Relaxed point defects in TmAu (Pm-3m)

Each is one defect in a periodic cell, named by the atoms that it adds and removes. Nearby atoms may have rearranged, and its site needn't be the most stable one. Unless it was free, the lattice is the bulk crystal's, which may come from another functional.

One Tm vacancy (Au27Tm26), relaxed in r2SCAN:
53
Lattice="10.5617 0 0 0 10.5617 0 0 0 10.5617" pbc="T T T"
Tm 3.312 0 0
Tm 7.249 0 0
Tm 0 3.312 0
Tm 3.533 3.533 0
Tm 7.029 3.533 0
Tm 3.533 7.029 0
Tm 7.029 7.029 0
Tm 0 7.249 0
Au 5.281 1.671 1.671
Au 1.671 5.281 1.671
Au 8.891 5.281 1.671
Au 5.281 8.891 1.671
Au 5.281 5.281 1.808
Au 1.894 1.894 1.894
Au 8.668 1.894 1.894
Au 1.894 8.668 1.894
Au 8.668 8.668 1.894
Tm 0 0 3.312
Tm 3.533 0 3.533
Tm 7.029 0 3.533
Tm 0 3.533 3.533
Tm 3.538 3.538 3.538
Tm 7.024 3.538 3.538
Tm 0 7.029 3.533
Tm 3.538 7.024 3.538
Tm 7.024 7.024 3.538
Au 1.671 1.671 5.281
Au 8.891 1.671 5.281
Au 5.281 1.808 5.281
Au 1.808 5.281 5.281
Au 5.281 5.281 5.281
Au 8.754 5.281 5.281
Au 5.281 8.754 5.281
Au 1.671 8.891 5.281
Au 8.891 8.891 5.281
Tm 3.533 0 7.029
Tm 7.029 0 7.029
Tm 0 3.533 7.029
Tm 3.538 3.538 7.024
Tm 7.024 3.538 7.024
Tm 0 7.029 7.029
Tm 3.538 7.024 7.024
Tm 7.024 7.024 7.024
Tm 0 0 7.249
Au 1.894 1.894 8.668
Au 8.668 1.894 8.668
Au 1.894 8.668 8.668
Au 8.668 8.668 8.668
Au 5.281 5.281 8.754
Au 5.281 1.671 8.891
Au 1.671 5.281 8.891
Au 8.891 5.281 8.891
Au 5.281 8.891 8.891

One Au vacancy (Au26Tm27), relaxed in r2SCAN:
53
Lattice="10.5617 0 0 0 10.5617 0 0 0 10.5617" pbc="T T T"
Tm 0.002 0.002 0.002
Tm 3.518 0.002 0.002
Tm 7.041 0.003 0.003
Tm 0.002 3.518 0.002
Tm 3.518 3.518 0.002
Tm 7.041 3.517 0.003
Tm 0.003 7.041 0.003
Tm 3.517 7.041 0.003
Au 5.2 1.76 1.76
Au 8.882 1.76 1.76
Au 1.76 5.2 1.76
Au 5.301 5.301 1.76
Au 8.781 5.301 1.76
Au 5.301 8.781 1.76
Au 8.781 8.781 1.76
Au 1.76 8.882 1.76
Tm 0.002 0.002 3.518
Tm 3.518 0.002 3.518
Tm 7.041 0.003 3.517
Tm 0.002 3.518 3.518
Tm 3.518 3.518 3.518
Tm 7.041 3.517 3.517
Tm 0.003 7.041 3.517
Tm 3.517 7.041 3.517
Tm 7.041 7.041 3.532
Au 1.76 1.76 5.2
Au 5.301 1.76 5.301
Au 8.781 1.76 5.301
Au 1.76 5.301 5.301
Au 5.268 5.268 5.268
Au 8.815 5.268 5.268
Au 1.76 8.781 5.301
Au 5.268 8.815 5.268
Au 8.815 8.815 5.268
Tm 0.003 0.003 7.041
Tm 3.517 0.003 7.041
Tm 0.003 3.517 7.041
Tm 3.517 3.517 7.041
Tm 7.041 3.532 7.041
Tm 3.532 7.041 7.041
Tm 7.041 7.041 7.041
Tm 10.551 7.041 7.041
Tm 7.041 10.551 7.041
Au 5.301 1.76 8.781
Au 8.781 1.76 8.781
Au 1.76 5.301 8.781
Au 5.268 5.268 8.815
Au 8.815 5.268 8.815
Au 1.76 8.781 8.781
Au 5.268 8.815 8.815
Au 8.815 8.815 8.815
Au 1.76 1.76 8.882
Tm 7.041 7.041 10.551
